Relaxed structures: Im-3m Na(110) on P21/c Pb2O3(10-1)

4 cells of Na(110) on 1 of Pb2O3(10-1), with [1-10] along [010]; the film is strained by +1.5% and −4.3% in the plane and +0.4% along its normal. The learned potential PET-MAD placed the film on the substrate, for up to three pairs of terminations. DFT then relaxed up to 6 Å on each side of the interface, with the rest of the substrate held and the rest of the film rigid, and the same atoms of each slab alone.

The interface (Na16O42Pb28), relaxed in r2SCAN+rVV10:
86
Lattice="5.6587 0 0 0 8.4903 0 0 0 44.8" pbc="T T F"
O 2.231 5.737 6.532
O 4.984 4.028 6.757
O 2.038 2.291 7.081
Pb 4.127 1.865 7.477
Pb 4.07 5.79 7.549
Pb 1.31 7.993 7.629
Pb 1.277 4.136 7.652
O 3.527 7.78 8.153
O 0.301 6.036 8.546
O 3.042 4.652 9.048
O 0.344 3.166 9.442
O 3.415 1.761 9.798
O 0.763 0.101 9.919
Pb 4.247 8.078 10.503
Pb 4.229 3.64 10.608
Pb 1.449 1.859 10.869
Pb 1.471 5.864 10.954
O 4.933 5.425 11.459
O 2.313 3.706 11.646
O 5.278 2.354 12.065
O 2.448 0.835 12.614
O 5.142 7.973 13.033
O 2.111 6.283 13.28
Pb 4.3 5.807 13.736
Pb 4.269 1.357 13.763
Pb 1.359 3.631 14.149
Pb 1.39 8.081 14.122
O 3.547 3.155 14.605
O 0.516 1.465 14.852
O 3.211 0.113 15.271
O 0.381 7.084 15.821
O 3.346 5.732 16.239
O 0.718 4.042 16.486
Pb 4.188 3.566 16.942
Pb 4.219 7.606 16.969
Pb 1.439 5.84 17.328
Pb 1.47 1.39 17.355
O 4.94 0.914 17.811
O 2.313 7.714 18.059
O 5.278 6.362 18.477
O 2.448 4.843 19.027
O 5.142 3.491 19.445
O 2.111 1.801 19.692
Pb 4.3 1.325 20.148
Pb 4.269 5.365 20.175
Pb 1.39 3.599 20.534
Pb 1.359 7.639 20.562
O 3.547 7.163 21.017
O 0.516 5.473 21.265
O 3.211 4.121 21.683
O 0.381 2.602 22.233
O 3.346 1.25 22.651
O 0.699 7.994 22.911
Pb 4.256 3.16 23.38
Pb 4.162 7.621 23.364
Pb 1.516 5.544 23.602
Pb 1.432 1.318 23.751
O 5.017 5.003 24.284
O 2.31 3.241 24.447
O 5.311 1.989 24.939
O 2.366 0.496 25.588
O 5.09 7.67 25.688
O 2.311 5.751 25.944
Pb 4.449 5.614 26.375
Pb 1.515 3.473 26.526
Pb 4.3 0.988 26.656
Pb 1.432 7.613 27.048
O 3.39 2.783 27.471
O 0.319 1.361 27.996
O 3.431 8.202 28.249
Na 5.053 3.275 28.869
Na 2.292 1.533 29.058
Na 2.897 6.276 29.357
Na 5.232 8.379 29.532
Na 2.674 3.85 32.251
Na 5.526 5.894 32.254
Na 5.501 1.807 32.524
Na 2.656 8.126 32.476
Na 2.667 1.746 35.414
Na 5.496 3.869 35.414
Na 2.667 5.991 35.414
Na 5.496 8.114 35.414
Na 5.496 1.75 38.382
Na 2.667 3.873 38.382
Na 5.496 5.995 38.382
Na 2.667 8.118 38.382

The strained slab of Im-3m Na(110) alone (Na16), relaxed in r2SCAN+rVV10:
16
Lattice="5.6587 0 0 0 8.4903 0 0 0 22.4" pbc="T T F"
Na 2.662 1.736 6.788
Na 5.49 3.861 6.807
Na 2.661 5.98 6.796
Na 5.489 8.102 6.8
Na 5.49 1.732 9.705
Na 2.658 3.857 9.698
Na 5.488 5.986 9.71
Na 2.66 8.106 9.697
Na 2.66 1.74 12.644
Na 5.489 3.863 12.644
Na 2.66 5.985 12.644
Na 5.489 8.108 12.644
Na 5.489 1.744 15.612
Na 2.66 3.867 15.612
Na 5.489 5.989 15.612
Na 2.66 8.112 15.612
